Relaxed surfaces of CrCaF4 (I4/mcm)

Miller indices refer to the conventional cell with roughly a = 5.5 Å, c = 10.6 Å. A slab's termination, or an adsorbate's site, needn't be the most stable one. Unless it was free, the lattice is the bulk crystal's, which may come from another functional.

A (112) slab (8 Ca, 8 Cr and 32 F atoms, net moment 32 μB), relaxed in r2SCAN:
48
Lattice="6.529 0 0 0 7.6704 0 0 0 26.6441" pbc="T T F"
F 3.734 5.753 7.576
F 0.083 4.218 7.974
F 0.083 7.288 7.974
F 2.942 1.918 8.148
Cr 1.035 1.918 8.605
Cr 1.137 5.753 8.642
Ca 4.374 3.924 8.661
Ca 4.374 7.582 8.661
F 5.619 1.918 8.798
F 2.239 4.339 9.486
F 2.239 7.166 9.486
F 5.155 5.753 9.872
F 1.343 1.918 10.579
F 4.299 0.521 10.928
F 4.299 3.314 10.928
F 0.828 5.753 11.484
Ca 2.132 0.001 11.755
Cr 5.401 1.918 11.768
Ca 2.132 3.834 11.755
Cr 5.419 5.753 11.81
F 3.476 5.753 12.114
F 6.505 0.506 12.583
F 6.505 3.329 12.583
F 2.862 1.918 12.883
F 5.69 5.753 13.761
F 2.047 4.341 14.061
F 2.047 7.165 14.061
F 5.076 1.918 14.53
Cr 3.133 1.918 14.834
Ca 6.42 3.836 14.889
Cr 3.151 5.753 14.876
Ca 6.42 7.669 14.889
F 1.195 1.918 15.16
F 4.254 4.357 15.716
F 4.254 7.149 15.716
F 0.68 5.753 16.065
F 3.398 1.918 16.772
F 6.313 0.504 17.158
F 6.313 3.331 17.158
F 2.934 5.753 17.846
Ca 4.178 0.089 17.983
Cr 0.886 1.918 18.002
Ca 4.178 3.746 17.983
Cr 0.988 5.753 18.039
F 5.61 5.753 18.496
F 1.94 0.383 18.67
F 1.94 3.452 18.67
F 4.818 1.918 19.068

A (100) slab (8 Ca, 8 Cr and 32 F atoms, net moment 32 μB), relaxed in r2SCAN:
48
Lattice="5.4238 0 0 0 10.5676 0 0 0 25.1475" pbc="T T F"
F 1.438 1.35 7.58
F 3.986 3.934 7.58
F 3.986 6.634 7.58
F 1.438 9.218 7.58
Cr 2.512 0 8.425
Cr 2.912 5.284 8.425
Ca 0 2.642 8.592
Ca 0 7.926 8.592
F 3.647 1.364 9.357
F 1.777 3.92 9.357
F 1.777 6.648 9.357
F 3.647 9.203 9.357
F 0.977 1.389 10.301
F 4.446 3.895 10.301
F 4.446 6.673 10.301
F 0.977 9.179 10.301
Ca 2.712 2.642 11.178
Ca 2.712 7.926 11.178
Cr 5.401 0 11.255
Cr 0.023 5.284 11.255
F 4.38 1.38 12.197
F 1.044 3.904 12.197
F 1.044 6.664 12.197
F 4.38 9.188 12.197
F 1.668 1.38 12.951
F 3.755 3.904 12.951
F 3.755 6.664 12.951
F 1.668 9.188 12.951
Cr 2.689 0 13.893
Cr 2.735 5.284 13.893
Ca 0 2.642 13.969
Ca 0 7.926 13.969
F 3.689 1.389 14.846
F 1.735 3.895 14.846
F 1.735 6.673 14.846
F 3.689 9.179 14.846
F 0.935 1.364 15.79
F 4.489 3.92 15.79
F 4.489 6.648 15.79
F 0.935 9.203 15.79
Ca 2.712 2.642 16.556
Ca 2.712 7.926 16.556
Cr 5.224 0 16.723
Cr 0.2 5.284 16.723
F 4.15 1.35 17.568
F 1.274 3.934 17.568
F 1.274 6.634 17.568
F 4.15 9.218 17.568

A (213) slab (12 Ca, 12 Cr and 48 F atoms, net moment 48 μB), relaxed in r2SCAN with the first 27 atoms held:
72
Lattice="6.529 0 0 2.2529 11.9169 0 0 0 26.9201" pbc="T T F"
F 4.262 10.177 11.419
Ca 4.161 1.682 11.506
F 2.837 3.62 11.684
F 6.313 6.087 11.857
F 3.435 7.537 11.887
Cr 0.897 3.533 12.005
F 7.14 11.446 12.123
F 2.009 0.98 12.153
F 5.486 3.447 12.326
Ca 4.161 5.385 12.504
F 6.313 8.806 12.591
Cr 7.426 7.236 13.004
F 2.009 5.666 13.417
Ca 4.161 9.088 13.503
F 2.837 11.026 13.682
F 4.06 1.575 13.855
F 1.182 3.026 13.885
Cr 7.426 10.939 14.003
F 4.888 6.935 14.12
F 2.009 8.386 14.15
F 5.486 10.852 14.324
Ca 1.908 0.873 14.502
F 4.06 4.295 14.589
Cr 5.173 2.725 15.002
F 6.286 1.155 15.415
Ca 1.908 4.576 15.501
F 7.113 6.514 15.68
F 5.18 1.094 7.496
Ca 8.428 10.831 7.733
F 6.196 10.801 7.816
F 1.304 0.358 7.907
Cr 3.243 0.776 7.904
F 5.795 4.623 7.931
F 2.382 2.702 8.008
F 2.81 8.889 8.155
Ca 6.527 2.638 8.518
F 2.035 5.721 8.622
Cr 3.273 4.272 8.993
F 4.453 2.802 9.524
Ca 6.453 6.132 9.479
F 5.125 8.122 9.604
Cr 3.167 8.046 9.913
F 8.42 10.716 9.91
F 3.361 0.18 9.999
F 4.268 5.515 10.144
F 7.191 4.034 10.151
F 7.741 8.009 10.208
F 6.405 1.408 10.512
Ca 6.319 9.908 10.522
Cr 3.16 11.757 11.025
F 4.097 8.922 15.866
F 7.686 10.432 15.877
Cr 5.179 6.515 16.03
F 6.316 3.84 16.145
F 3.238 6.268 16.23
F 2.564 2.513 16.254
F 4.077 11.74 16.531
Ca 1.932 8.286 16.695
Cr 5.069 10.077 17.13
F 6.296 8.615 17.411
Ca 8.454 11.834 17.433
F 4.887 1.808 17.6
Cr 2.972 1.43 17.851
F 5.266 5.783 17.937
F 2.792 9.96 18.035
F 1.654 4.543 18.144
Ca 6.205 3.573 18.336
F 6.014 11.489 18.275
F 1.027 1.585 18.431
F 2.562 7.152 18.538
Cr 3.358 5.434 18.596
F 4.176 3.766 19.217

A (314) slab (16 Ca, 16 Cr and 64 F atoms, net moment 64 μB), relaxed in r2SCAN:
96
Lattice="6.529 0 0 -2.0233 16.5492 0 0 0 26.5287" pbc="T T F"
F 5.139 0.521 7.768
Ca 4.084 14.944 7.751
F -1.537 12.975 7.892
F 1.857 14.84 7.905
F -0.768 16.337 8.121
Cr 3.206 0.182 8.158
F 4.244 10.123 8.327
F 2.409 2.071 8.434
F -0.735 6.649 8.443
F 5.73 3.793 8.57
Cr 5.032 8.366 8.644
Ca 0.031 1.864 9.003
F 3.099 7.944 9.179
F 0.196 9.183 9.236
Ca 2.176 10.196 9.175
F 0.801 12.036 9.243
F 2.119 4.993 9.359
Cr -1.171 11.97 9.549
Cr 3.345 3.508 9.57
F 4.077 14.592 9.899
F 4.45 1.943 9.998
F 3.404 11.966 9.989
Ca -0.053 5.303 10.082
F 1.232 15.908 10.192
Ca 1.945 13.735 10.435
F 0.732 3.133 10.735
F 6.391 0.501 10.878
F 4.307 4.636 10.883
F 5.093 7.331 10.877
Cr 3.159 7.023 10.979
F 1.217 7.007 11.219
Cr -1.178 15.414 11.191
F 2.039 9.698 11.332
F -0.826 11.056 11.307
F -0.169 13.733 11.346
Ca 4.17 0.654 11.841
Ca -0.101 8.897 11.852
F 2.821 14.977 12.188
F 2.907 2.563 12.28
F 1.953 12.298 12.321
F -0.037 16.403 12.435
Cr 0.961 2.448 12.546
F -0.161 4.948 12.64
Cr 3.109 10.729 12.641
F 4.274 9.162 12.842
F 5.549 2.303 12.863
F 3.387 6.415 12.859
Ca 4.241 4.242 13.209
Ca -0.194 12.432 13.32
F -0.227 7.512 13.687
F 0.66 10.259 13.67
F -1.503 14.371 13.666
Cr 0.938 5.945 13.888
F 4.208 11.726 13.889
Cr 3.085 14.227 13.983
F 4.084 0.271 14.093
F 2.093 4.376 14.208
F 1.139 14.111 14.249
F 1.225 1.697 14.341
Ca 4.148 7.777 14.677
Ca -0.124 16.02 14.688
F 4.216 2.941 15.183
F 4.873 5.618 15.222
F 2.007 6.977 15.196
Cr 5.225 1.26 15.338
F 2.83 9.667 15.309
Cr 0.888 9.651 15.55
F -0.261 12.039 15.646
F -1.046 9.343 15.651
F 4.184 16.173 15.651
F 3.315 13.541 15.793
Ca 2.102 2.939 16.094
F 2.814 0.767 16.336
Ca 4.1 11.371 16.447
F 0.643 4.708 16.54
F -0.403 14.732 16.531
F -0.031 2.082 16.63
Cr 5.217 4.704 16.98
Cr 0.701 13.166 16.959
F 1.928 11.681 17.17
F 3.245 4.638 17.286
F 3.85 7.492 17.292
F 0.947 8.731 17.35
Ca 1.871 6.478 17.353
Ca 4.016 14.81 17.525
Cr -0.986 8.309 17.885
F 4.845 12.881 17.959
F 4.781 10.025 18.085
F 1.638 14.604 18.095
F -0.197 6.551 18.201
F 4.814 0.338 18.408
Cr 0.84 16.492 18.37
F 2.189 1.834 18.624
F 5.584 3.699 18.637
Ca -0.038 1.73 18.778
F -1.093 16.153 18.761

A (101) slab (6 Ca, 6 Cr and 24 F atoms, net moment 24 μB), relaxed in r2SCAN with the first 14 atoms held:
36
Lattice="5.4238 0 0 -2.7119 5.9391 0 0 0 28.8555" pbc="T T F"
F 0.996 1.785 11.695
F 3.708 1.456 12.335
Ca 2.712 5.813 12.643
F 0.996 4.231 12.95
F -1.716 3.902 13.591
Cr 2.712 2.224 13.849
F 1.716 0.546 14.107
F 4.428 0.217 14.748
Ca 0 4.575 15.056
F 1.716 2.993 15.363
F -0.996 2.664 16.004
Cr 0 0.986 16.262
F -1.716 5.247 16.52
F 0.996 4.918 17.161
F -1.609 3.914 7.552
Ca -0.218 2.278 8.062
F 3.739 0.722 8.175
F 0.96 0.477 8.781
Cr 2.699 4.725 8.94
F 1.654 3.053 9.083
F -1.106 2.697 10.037
Ca 2.691 1.037 10.178
F 1.722 5.418 10.526
F -0.998 5.137 11.205
Cr -0.033 3.453 11.495
Ca 2.699 3.318 17.449
F 0.991 1.743 17.78
F 3.668 1.454 18.373
Cr 0.046 5.677 18.719
F -0.929 3.97 18.789
F 1.881 3.341 19.795
Ca -0.015 2.048 19.85
F 1.621 0.279 20.297
F 4.473 0.04 20.372
Cr 3.099 4.623 20.68
F -1.07 3.309 21.323

A (111) slab (12 Ca, 12 Cr and 48 F atoms, net moment 48 μB), relaxed in r2SCAN with the first 30 atoms held:
72
Lattice="7.6704 0 0 -3.8352 11.2421 0 0 0 26.3141" pbc="T T F"
F -0.509 7.987 11.115
F 4.344 7.987 11.115
F 1.918 2.192 11.594
F 5.753 5.125 11.575
Cr -1.918 9.279 11.584
Cr 1.918 9.279 11.584
F -3.326 10.572 12.053
F -0.509 10.572 12.053
F 1.918 7.507 12.439
F 1.918 4.777 12.532
Ca 0 6.142 12.485
Ca 3.835 6.142 12.485
F -0.509 1.712 12.918
F 4.344 1.712 12.918
Cr 1.918 3.004 13.387
Cr 5.753 3.004 13.387
F -1.918 7.159 13.396
F 1.918 10.091 13.377
F -0.509 4.297 13.856
F 4.344 4.297 13.856
F 1.918 1.231 14.242
F -1.918 9.744 14.334
Ca 0 11.109 14.288
Ca 3.835 11.109 14.288
F 0.509 6.679 14.72
F 3.326 6.679 14.72
F 5.753 0.884 15.199
F 1.918 3.816 15.18
Cr -1.918 7.971 15.189
Cr 1.918 7.971 15.189
F 0.571 9.052 7.458
F 3.455 9.185 7.532
Cr 1.833 10.381 7.966
F 1.962 6.318 8.114
F 7.229 0.37 8.443
Cr -2.843 10.28 8.413
F 4.352 0.373 8.517
F -1.923 8.61 8.692
F -1.764 5.918 8.776
Ca 3.812 7.199 8.923
Ca 0.12 7.395 8.869
F 3.254 3.008 9.343
F 0.245 3.222 9.331
F 1.859 0.127 9.742
Cr 1.899 4.31 9.734
Cr 6.091 4.247 9.819
F 1.998 8.474 9.787
F 3.384 5.502 10.307
F 0.516 5.621 10.309
Ca 3.831 1.181 10.568
Ca -0.002 1.223 10.714
F 5.774 2.528 10.653
F 1.968 11.062 10.765
F 0.516 9.273 15.681
F 3.298 9.296 15.674
F 5.707 3.585 16.127
Ca 0.072 4.868 16.099
Ca 3.751 4.904 16.075
F -1.923 6.207 16.107
F 3.249 0.425 16.475
F 0.459 0.508 16.519
Cr 5.364 1.855 16.913
F 1.926 5.818 16.933
Cr 1.892 1.771 17.006
F -1.962 8.781 16.976
F 3.545 2.863 17.426
F 0.518 3.062 17.418
Ca 3.794 9.967 17.832
Ca -0.063 9.9 17.851
F 5.497 0.26 17.991
F 1.896 8.932 18.315
F -1.971 10.6 18.834

A (001) slab (4 Ca, 4 Cr and 16 F atoms, net moment 16 μB), relaxed in r2SCAN:
24
Lattice="5.4238 0 0 0 5.4238 0 0 0 25.5876" pbc="T T F"
Cr 2.712 0 8.391
F 1.391 1.321 8.805
F 4.045 1.333 8.76
F 1.379 4.09 8.76
F 4.033 4.103 8.805
Ca 0 0 10.113
Ca 2.712 2.712 10.113
F 3.697 0.985 11.392
F 0.998 1.714 11.434
F 4.426 3.709 11.434
F 1.727 4.439 11.392
Cr 2.712 0 12.785
Cr 0 2.712 12.802
F 3.709 0.998 14.154
F 0.985 1.727 14.196
F 4.439 3.697 14.196
F 1.714 4.426 14.154
Ca 0 0 15.475
Ca 2.712 2.712 15.475
F 1.333 1.379 16.827
F 4.103 1.391 16.783
F 1.321 4.033 16.783
F 4.09 4.045 16.827
Cr 0 2.712 17.196

A (102) slab (12 Ca, 12 Cr and 48 F atoms, net moment 48 μB), relaxed in r2SCAN:
72
Lattice="5.4238 0 0 0 15.1442 0 0 0 25.0616" pbc="T T F"
F 1.741 4.147 7.619
F 4.575 7.41 7.632
F 3.683 11.719 7.619
F 0.849 14.982 7.632
F 1.681 7.428 7.937
F 3.743 15 7.937
Ca 0.002 5.332 7.95
Ca 5.421 12.904 7.95
Cr 5.165 1.34 8.087
F 4.409 3.198 8.092
Cr 0.259 8.912 8.087
F 1.014 10.77 8.092
F 1.038 1.95 9.435
F 3.662 5.654 9.378
F 4.386 9.522 9.435
F 1.762 13.226 9.378
Ca 2.663 3.582 9.585
Cr 2.765 7.403 9.614
Ca 2.761 11.155 9.585
Cr 2.659 14.975 9.614
F 3.704 1.457 10.027
F 0.987 5.26 9.964
F 1.72 9.029 10.027
F 4.436 12.832 9.964
F 1.703 0.01 11.335
F 4.42 3.767 11.276
F 3.721 7.582 11.335
F 1.004 11.339 11.276
Ca 0.002 1.66 11.62
Cr 5.407 5.432 11.644
Ca 5.422 9.232 11.62
Cr 0.017 13.004 11.644
F 1.691 3.255 11.747
F 3.733 10.827 11.747
F 0.959 7.113 11.934
F 4.465 14.685 11.934
F 3.671 1.807 13.128
F 1.753 9.379 13.128
F 4.403 5.666 13.315
F 1.021 13.238 13.315
Cr 2.695 3.489 13.418
Ca 2.714 7.261 13.442
Cr 2.729 11.061 13.418
Ca 2.71 14.833 13.442
F 1.009 1.339 13.727
F 4.415 8.911 13.727
F 1.708 5.154 13.786
F 3.716 12.726 13.786
F 0.992 7.464 15.034
F 4.432 15.036 15.034
F 3.699 3.661 15.097
F 1.724 11.233 15.097
Cr 0.053 1.518 15.448
Cr 5.37 9.09 15.448
Ca 5.375 5.338 15.477
Ca 0.049 12.91 15.477
F 3.749 6.97 15.627
F 1.674 14.543 15.627
F 0.95 3.266 15.683
F 4.473 10.838 15.683
Cr 2.971 0.009 16.975
F 1.697 5.723 16.97
Cr 2.453 7.581 16.975
F 3.726 13.295 16.97
F 4.393 1.493 17.125
Ca 2.714 3.589 17.111
F 1.031 9.065 17.125
Ca 2.709 11.161 17.111
F 1.863 1.511 17.43
F 4.453 4.773 17.442
F 3.561 9.083 17.43
F 0.971 12.346 17.442

A (305) slab (16 Ca, 16 Cr and 64 F atoms, net moment 64 μB), relaxed in r2SCAN with the first 36 atoms held:
96
Lattice="5.4238 0 0 -2.7119 20.8598 0 0 0 25.8712" pbc="T T F"
F 0.996 6.175 10.945
Ca 2.712 7.786 11.011
F 0.996 9.396 11.078
F 1.716 2.323 11.218
Cr 2.712 4.015 11.355
F 3.708 5.707 11.492
F 1.716 19.494 11.632
Ca 2.712 0.245 11.698
F 4.428 1.855 11.765
F 0.996 15.642 11.905
Cr 0 17.334 12.042
F -0.996 19.026 12.179
F 3.708 11.953 12.319
Ca 0 13.564 12.385
F -1.716 15.174 12.452
F -0.996 8.101 12.592
Cr 0 9.793 12.729
F 0.996 11.485 12.866
F 1.716 4.413 13.005
Ca 0 6.023 13.072
F 1.716 7.633 13.139
F 0.996 0.56 13.279
Cr 0 2.252 13.416
F 4.428 3.945 13.553
F 0.996 17.731 13.692
F 3.708 0.092 13.826
Ca 2.712 19.342 13.759
F 1.716 13.879 13.966
Cr 2.712 15.571 14.103
F -1.716 17.263 14.24
F -0.996 10.191 14.379
Ca 2.712 11.801 14.446
F -0.996 13.411 14.513
F 3.708 6.338 14.653
Cr 2.712 8.03 14.79
F 1.716 9.723 14.927
F 4.524 2.189 7.533
Ca 2.908 3.524 7.784
F 4.258 5.293 7.754
F 0.884 18.93 7.857
F 1.78 1.468 8.108
F -1.745 15.67 8.205
Cr -0.197 20.471 8.23
F -1.629 18.953 8.281
Ca -0.025 16.921 8.408
F -0.869 11.456 8.547
F 1.006 14.819 8.761
F 1.683 8.018 8.926
Cr 0.241 12.978 8.9
F 1.061 4.132 8.997
F 1.654 11.433 8.952
Ca 0.069 9.446 9.078
Cr -0.016 5.806 9.254
F 3.803 0.319 9.545
F 4.436 7.492 9.465
Ca 0.037 1.97 9.562
F 3.792 3.549 9.801
F 1.727 17.375 9.843
Cr 2.675 19.114 9.938
F -1.045 13.68 10.221
Ca 2.746 15.323 10.234
F -1.692 20.769 10.156
F -1.018 16.984 10.412
F 3.699 9.876 10.536
Cr 2.764 11.6 10.614
F 1.714 13.255 10.835
F 1.021 2.585 15.049
Ca 2.678 4.259 15.227
F 1.014 5.832 15.202
F -0.992 19.669 15.3
Cr 2.764 0.47 15.526
F 3.704 2.208 15.613
F 1.687 15.931 15.722
F 0.926 12.165 15.886
Ca 0.042 17.621 15.91
F 1.678 19.246 15.925
Cr -0.065 13.843 16.197
F -0.985 15.593 16.26
Cr -0.223 6.565 16.541
F 3.842 8.193 16.459
Ca 0.008 10.058 16.507
F 4.403 4.742 16.714
F 3.567 11.424 16.74
F 0.959 8.035 16.816
Ca 0.024 2.666 17.056
F 1.675 0.615 17.2
Cr -2.456 19.965 17.237
F 1.743 3.91 17.254
F -1.7 18.118 17.382
F 4.575 0.637 17.577
Ca 2.697 16.008 17.712
Cr 2.319 12.471 17.888
F 1.045 14.062 17.853
F 0.975 17.249 17.931
F 3.598 13.915 18.03
F 1.086 11.016 18.2
